Relaxed surfaces of Zr12Si8SeS3 (P-1)

Miller indices refer to the conventional cell with roughly a = 7.3 Å, b = 7.4 Å, c = 15.2 Å, alpha = 90.0°, beta = 90.0°, gamma = 90.0°. A slab's termination, or an adsorbate's site, needn't be the most stable one. Unless it was free, the lattice is the bulk crystal's, which may come from another functional.

A (001) slab with O added as an adsorbate (1 O, 6 S, 2 Se, 16 Si and 24 Zr atoms), relaxed in RPBE with the first 24 atoms held:
49
Lattice="7.5118 0 0 0.0004 7.5587 0 0 0 28.253" pbc="T T F"
Se 6.575 4.722 6.054
S 2.818 0.943 6.234
S 6.574 0.943 6.261
S 2.818 4.723 6.263
Zr 0.995 2.777 6.897
Zr 4.641 2.778 6.897
Zr 0.996 6.668 6.897
Zr 4.641 6.667 6.897
Zr 2.818 0.943 8.94
Zr 6.574 0.944 8.933
Zr 2.818 4.722 8.936
Zr 6.574 4.722 8.911
Si 0.937 2.834 9.59
Si 4.699 2.835 9.589
Si 0.937 6.611 9.589
Si 4.7 6.61 9.589
Si 4.699 4.722 11.149
Si 0.94 0.943 11.155
Si 4.696 0.943 11.154
Si 0.937 4.722 11.15
Zr 2.818 2.836 11.832
Zr 6.575 2.833 11.831
Zr 2.818 6.609 11.83
Zr 6.574 6.612 11.829
Zr 0.944 0.945 13.927
Zr 4.691 0.944 13.927
Zr 0.947 4.721 13.925
Zr 4.69 4.721 13.925
Si 2.815 2.823 14.611
Si 6.576 2.83 14.611
Si 2.816 6.622 14.607
Si 6.576 6.615 14.605
Si 2.814 0.948 16.217
Si 6.578 0.945 16.189
Si 2.817 4.721 16.174
Si 6.577 4.723 16.166
Zr 0.929 2.841 16.843
Zr 4.709 2.837 16.819
Zr 0.934 6.605 16.82
Zr 4.707 6.607 16.808
Zr 6.524 0.907 18.875
Zr 2.854 4.771 18.869
Zr 6.535 4.766 18.869
S 4.74 2.903 19.474
S 4.755 6.544 19.475
S 0.886 6.563 19.474
Zr 2.884 0.883 19.613
Se 0.876 2.903 19.692
O 2.935 0.845 21.376

A (001) slab with O added as an adsorbate (1 O, 6 S, 2 Se, 16 Si and 24 Zr atoms), relaxed in RPBE with the first 24 atoms held:
49
Lattice="7.5118 0 0 0.0004 7.5587 0 0 0 28.253" pbc="T T F"
Se 6.575 4.722 6.054
S 2.818 0.943 6.234
S 6.574 0.943 6.261
S 2.818 4.723 6.263
Zr 0.995 2.777 6.897
Zr 4.641 2.778 6.897
Zr 0.996 6.668 6.897
Zr 4.641 6.667 6.897
Zr 2.818 0.943 8.94
Zr 6.574 0.944 8.933
Zr 2.818 4.722 8.936
Zr 6.574 4.722 8.911
Si 0.937 2.834 9.59
Si 4.699 2.835 9.589
Si 0.937 6.611 9.589
Si 4.7 6.61 9.589
Si 4.699 4.722 11.149
Si 0.94 0.943 11.155
Si 4.696 0.943 11.154
Si 0.937 4.722 11.15
Zr 2.818 2.836 11.832
Zr 6.575 2.833 11.831
Zr 2.818 6.609 11.83
Zr 6.574 6.612 11.829
Zr 0.946 0.944 13.92
Zr 4.696 0.945 13.938
Zr 0.943 4.72 13.926
Zr 4.704 4.72 13.915
Si 2.815 2.824 14.606
Si 6.584 2.808 14.612
Si 2.815 6.619 14.599
Si 6.584 6.634 14.606
Si 6.583 4.721 16.123
Si 2.805 0.942 16.205
Si 2.827 4.72 16.153
Si 6.589 0.945 16.268
Zr 0.957 2.837 16.847
Zr 4.7 2.829 16.834
Zr 0.955 6.603 16.824
Zr 4.698 6.619 16.812
Zr 2.808 4.717 18.844
Zr 6.784 4.754 18.764
Zr 2.909 0.849 19.069
Zr 6.093 0.954 19.149
S 4.892 3.24 19.375
S 4.84 6.24 19.36
S 0.995 6.631 19.526
Se 0.964 2.744 19.726
O 4.339 0.964 20.38

A (001) slab (6 S, 2 Se, 16 Si and 24 Zr atoms), relaxed in RPBE with the first 24 atoms held:
48
Lattice="7.5118 0 0 0.0004 7.5587 0 0 0 28.253" pbc="T T F"
Se 6.575 4.722 6.054
S 2.818 0.943 6.234
S 6.574 0.943 6.261
S 2.818 4.723 6.263
Zr 0.995 2.777 6.897
Zr 4.641 2.778 6.897
Zr 0.996 6.668 6.897
Zr 4.641 6.667 6.897
Zr 2.818 0.943 8.94
Zr 6.574 0.944 8.933
Zr 2.818 4.722 8.936
Zr 6.574 4.722 8.911
Si 0.937 2.834 9.59
Si 4.699 2.835 9.589
Si 0.937 6.611 9.589
Si 4.7 6.61 9.589
Si 4.699 4.722 11.149
Si 0.94 0.943 11.155
Si 4.696 0.943 11.154
Si 0.937 4.722 11.15
Zr 2.818 2.836 11.832
Zr 6.575 2.833 11.831
Zr 2.818 6.609 11.83
Zr 6.574 6.612 11.829
Zr 0.94 0.943 13.928
Zr 4.696 0.945 13.926
Zr 0.94 4.722 13.926
Zr 4.696 4.72 13.925
Si 2.815 2.833 14.607
Si 6.577 2.833 14.605
Si 2.819 6.612 14.603
Si 6.574 6.612 14.601
Si 2.816 0.944 16.16
Si 6.576 0.944 16.161
Si 2.816 4.721 16.161
Si 6.577 4.721 16.16
Zr 0.94 2.833 16.842
Zr 4.696 2.833 16.817
Zr 0.94 6.612 16.821
Zr 4.696 6.612 16.816
Zr 2.862 0.904 18.855
Zr 6.53 0.904 18.854
Zr 2.863 4.76 18.855
Zr 6.53 4.761 18.854
S 4.697 2.832 19.499
S 0.941 6.611 19.502
S 4.697 6.611 19.527
Se 0.94 2.832 19.712
